Relaxed crystal structures

Ga5SbP4 (Imm2), relaxed in HSE06:
{"group": "Imm2", "cell": {"a": 3.956, "b": 19.8, "c": 5.587}, "sites": [["Sb", "2a", 0, 0, 0], ["P", "4d", 0, 0.2042, -0.0016], ["P", "4d", 0, 0.3954, 0.0011], ["Ga", "2b", 0, 0.5, 0.7926], ["Ga", "4d", 0, 0.1098, 0.7398], ["Ga", "4d", 0, 0.3002, 0.7408]]}

Ga5SbP4 (Cm), relaxed in HSE06:
{"group": "Cm", "cell": {"a": 13.108, "b": 3.962, "c": 9.684, "beta": 119.53}, "sites": [["Sb", "2a", 0.996, 0, 0.994], ["P", "2a", 0.1921, 0, 0.7905], ["P", "2a", 0.3936, 0, 0.582], ["P", "2a", 0.6021, 0, 0.4077], ["P", "2a", 0.8014, 0, 0.1989], ["Ga", "2a", 0.9926, 0, 0.7218], ["Ga", "2a", 0.2003, 0, 0.5499], ["Ga", "2a", 0.4, 0, 0.3406], ["Ga", "2a", 0.6121, 0, 0.1711], ["Ga", "2a", 0.7807, 0, 0.9411]]}

In3AlAsP3 (Pmm2), relaxed in HSE06:
{"group": "Pmm2", "cell": {"a": 4.123, "b": 8.262, "c": 5.829}, "sites": [["As", "1a", 0, 0, 0], ["In", "1c", 0.5, 0, 0.2714], ["In", "2g", 0, 0.2652, 0.7567], ["P", "2h", 0.5, 0.2664, 0.4994], ["P", "1b", 0, 0.5, 0.0408], ["Al", "1d", 0.5, 0.5, 0.2596]]}

Ga3SbP2 (Cc), relaxed in HSE06:
{"group": "Cc", "cell": {"a": 6.95, "b": 12.062, "c": 6.937, "beta": 109.17}, "sites": [["Sb", "4a", 0, 0.0846, 0], ["P", "4a", 0.0006, 0.4168, -0.0007], ["P", "4a", 0.001, 0.7435, -0.0016], ["Ga", "4a", 0.3994, 0.0813, 0.1342], ["Ga", "4a", 0.3587, 0.4006, 0.1055], ["Ga", "4a", 0.3668, 0.7626, 0.1313]]}

Ga4AlSbP4 (Cm), relaxed in HSE06:
{"group": "Cm", "cell": {"a": 13.116, "b": 3.965, "c": 9.686, "beta": 119.6}, "sites": [["Sb", "2a", 0.996, 0, 0.994], ["P", "2a", 0.1923, 0, 0.7903], ["P", "2a", 0.3933, 0, 0.5817], ["P", "2a", 0.6025, 0, 0.4086], ["P", "2a", 0.8014, 0, 0.199], ["Ga", "2a", 0.9928, 0, 0.7218], ["Al", "2a", 0.2001, 0, 0.5494], ["Ga", "2a", 0.4002, 0, 0.3406], ["Ga", "2a", 0.6122, 0, 0.1712], ["Ga", "2a", 0.7806, 0, 0.9413]]}

InGa4AsP4 (Imm2), relaxed in HSE06:
{"group": "Imm2", "cell": {"a": 3.943, "b": 19.837, "c": 5.591}, "sites": [["As", "2a", 0, 0, 0], ["P", "4d", 0, 0.2014, 0.0386], ["P", "4d", 0, 0.392, 0.0408], ["In", "2b", 0, 0.5, 0.796], ["Ga", "4d", 0, 0.1067, 0.7794], ["Ga", "4d", 0, 0.2975, 0.7821]]}

InGa2AsP2 (Imm2), relaxed in HSE06:
{"group": "Imm2", "cell": {"a": 3.998, "b": 12.066, "c": 5.675}, "sites": [["As", "2a", 0, 0, 0], ["P", "4d", 0, 0.3243, 0.0409], ["In", "2b", 0, 0.5, 0.7904], ["Ga", "4d", 0, 0.1735, 0.774]]}

InGa3AsP3 (Pmm2), relaxed in HSE06:
{"group": "Pmm2", "cell": {"a": 3.961, "b": 7.975, "c": 5.625}, "sites": [["As", "1a", 0, 0, 0], ["In", "1c", 0.5, 0, 0.2941], ["Ga", "2g", 0, 0.265, 0.7775], ["P", "2h", 0.5, 0.2668, 0.5402], ["P", "1b", 0, 0.5, 0.039], ["Ga", "1d", 0.5, 0.5, 0.2793]]}
